Relaxed structures: bilayer SnBi2S4

The layers stand free in vacuum.

The bilayer (4 Bi, 8 S and 2 Sn atoms), relaxed in r2SCAN+rVV10:
14
Lattice="4.0312 0 0 -2.0156 3.4911 0 0 0 37.8" pbc="T T F"
S 0 0 7.543
Bi 2.016 1.164 8.956
S 0 2.327 10.84
Sn 0 0 12.532
S 2.016 1.164 14.223
Bi 0 2.327 16.105
S 0 0 17.52
S 2.016 1.164 20.28
Bi 0 2.327 21.695
S 0 0 23.577
Sn 2.016 1.164 25.268
S 0 2.327 26.96
Bi 0 0 28.844
S 2.016 1.164 30.257

One layer alone (2 Bi, 4 S and 1 Sn atoms), relaxed in r2SCAN+rVV10:
7
Lattice="4.0312 0 0 -2.0156 3.4911 0 0 0 37.8" pbc="T T F"
S 2.016 1.164 20.281
Bi 0 2.327 21.692
S 0 0 23.576
Sn 2.016 1.164 25.269
S 0 2.327 26.961
Bi 0 0 28.845
S 2.016 1.164 30.257
